Relaxed structures: MoSi2N4 on Bi2Te3

In the stack, the two sheets are strained by up to about 3% to share a cell.

The stack (Bi6Mo7N28Si14Te9), relaxed in r2SCAN+rVV10:
64
Lattice="7.6098 0 0 -3.8049 6.5903 0 0 0 32.0372" pbc="T T F"
Te 0 0 7.006
Te 3.805 2.197 7.006
Te 0 4.394 7.006
Bi 2.537 0 8.718
Bi -1.268 2.197 8.718
Bi 2.536 4.393 8.719
Te 5.073 0 10.777
Te 1.268 2.197 10.778
Te -2.536 4.393 10.778
Bi 0 0 12.836
Bi 3.805 2.197 12.835
Bi 0 4.393 12.836
Te 2.535 0 14.549
Te 6.341 2.196 14.549
Te 2.539 4.394 14.547
N 6.289 0.483 18.075
N 1.397 1.426 18.075
N 4.115 2.366 18.073
N -0.777 3.31 18.078
N 1.939 4.25 18.082
N -2.952 5.191 18.074
N -0.232 6.132 18.078
Si 4.659 0.797 18.575
Si -0.234 1.739 18.575
Si 2.484 2.681 18.575
Si 5.202 3.622 18.575
Si 0.31 4.564 18.578
Si 3.028 5.505 18.576
Si -1.864 6.446 18.573
N 4.658 0.798 20.308
N -0.234 1.739 20.308
N 2.485 2.681 20.308
N 5.202 3.622 20.307
N 0.309 4.563 20.31
N 3.028 5.505 20.308
N -1.865 6.447 20.307
Mo 0.31 0.17 21.558
Mo 3.028 1.111 21.558
Mo 5.746 2.053 21.558
Mo 0.854 2.994 21.558
Mo 3.572 3.936 21.558
Mo -1.321 4.877 21.558
Mo 1.397 5.819 21.558
N 4.658 0.798 22.809
N -0.233 1.739 22.808
N 2.485 2.681 22.808
N 5.202 3.622 22.808
N 0.309 4.563 22.808
N 3.028 5.505 22.808
N -1.865 6.447 22.808
Si 4.659 0.798 24.542
Si -0.233 1.739 24.542
Si 2.485 2.681 24.541
Si 5.202 3.622 24.541
Si 0.31 4.564 24.542
Si 3.028 5.505 24.542
Si -1.864 6.447 24.541
N 6.289 0.484 25.042
N 1.397 1.425 25.042
N 4.115 2.367 25.042
N -0.777 3.308 25.042
N 1.941 4.25 25.042
N -2.952 5.191 25.042
N -0.233 6.133 25.042
